Relaxed crystal structures

Pb2Al2Te5 (P-3m1), relaxed in r2SCAN+rVV10:
{"group": "P-3m1", "cell": {"a": 4.338, "c": 18.67}, "sites": [["Te", "1a", 0, 0, 0], ["Pb", "2d", "1/3", "2/3", 0.1076], ["Te", "2d", "2/3", "1/3", 0.2097], ["Al", "2d", "2/3", "1/3", 0.3449], ["Te", "2d", "1/3", "2/3", 0.405]]}

Pb5Al2Te8 (P-3m1), relaxed in r2SCAN+rVV10:
{"group": "P-3m1", "cell": {"a": 4.438, "c": 29.98}, "sites": [["Pb", "1a", 0, 0, 0], ["Te", "2d", "1/3", "2/3", 0.0647], ["Pb", "2d", "2/3", "1/3", 0.1295], ["Te", "2c", 0, 0, 0.1941], ["Pb", "2d", "1/3", "2/3", 0.2597], ["Te", "2d", "2/3", "1/3", 0.3214], ["Al", "2d", "2/3", "1/3", 0.4057], ["Te", "2d", "1/3", "2/3", 0.4417]]}

PbAl2Te3 (P-3m1), relaxed in rVV10:
{"group": "P-3m1", "cell": {"a": 4.254, "c": 26.188}, "sites": [["Te", "2d", "1/3", "2/3", 0.0664], ["Al", "2d", "2/3", "1/3", 0.1135], ["Al", "2d", "2/3", "1/3", 0.2116], ["Te", "2d", "1/3", "2/3", 0.2591], ["Pb", "2c", 0, 0, 0.3758], ["Te", "2d", "2/3", "1/3", 0.4428]]}

PbBiAlTe4 (P-3m1), relaxed in r2SCAN+rVV10:
{"group": "P-3m1", "cell": {"a": 4.322, "c": 30.135}, "sites": [["Te", "2d", "1/3", "2/3", 0.0578], ["Al", "2d", "2/3", "1/3", 0.0948], ["Te", "2d", "2/3", "1/3", 0.1793], ["Bi", "2d", "1/3", "2/3", 0.2449], ["Te", "2c", 0, 0, 0.3037], ["Pb", "2d", "2/3", "1/3", 0.3925], ["Te", "2d", "1/3", "2/3", 0.4474]]}

PbAl3Te4 (P-3m1), relaxed in r2SCAN+rVV10:
{"group": "P-3m1", "cell": {"a": 4.132, "c": 35.78}, "sites": [["Al", "2c", 0, 0, 0.0356], ["Te", "2d", "1/3", "2/3", 0.0702], ["Te", "2c", 0, 0, 0.1702], ["Al", "2d", "1/3", "2/3", 0.2049], ["Al", "2d", "1/3", "2/3", 0.2765], ["Te", "2c", 0, 0, 0.3113], ["Pb", "2d", "2/3", "1/3", 0.4045], ["Te", "2d", "1/3", "2/3", 0.4532]]}

PbAl3Te4 (R-3m), relaxed in r2SCAN+rVV10:
{"group": "R-3m", "cell": {"a": 4.134, "c": 107.183}, "sites": [["Al", "6c", 0, 0, 0.0119], ["Te", "6c", 0, 0, 0.3099], ["Te", "6c", 0, 0, 0.39], ["Al", "6c", 0, 0, 0.2651], ["Al", "6c", 0, 0, 0.2412], ["Te", "6c", 0, 0, 0.437], ["Pb", "6c", 0, 0, 0.1348], ["Te", "6c", 0, 0, 0.1823]]}

Pb2Al2Te5 (P-3m1), relaxed in rVV10:
{"group": "P-3m1", "cell": {"a": 4.419, "c": 18.817}, "sites": [["Te", "1a", 0, 0, 0], ["Pb", "2d", "1/3", "2/3", 0.1089], ["Te", "2d", "2/3", "1/3", 0.2115], ["Al", "2d", "2/3", "1/3", 0.348], ["Te", "2d", "1/3", "2/3", 0.409]]}
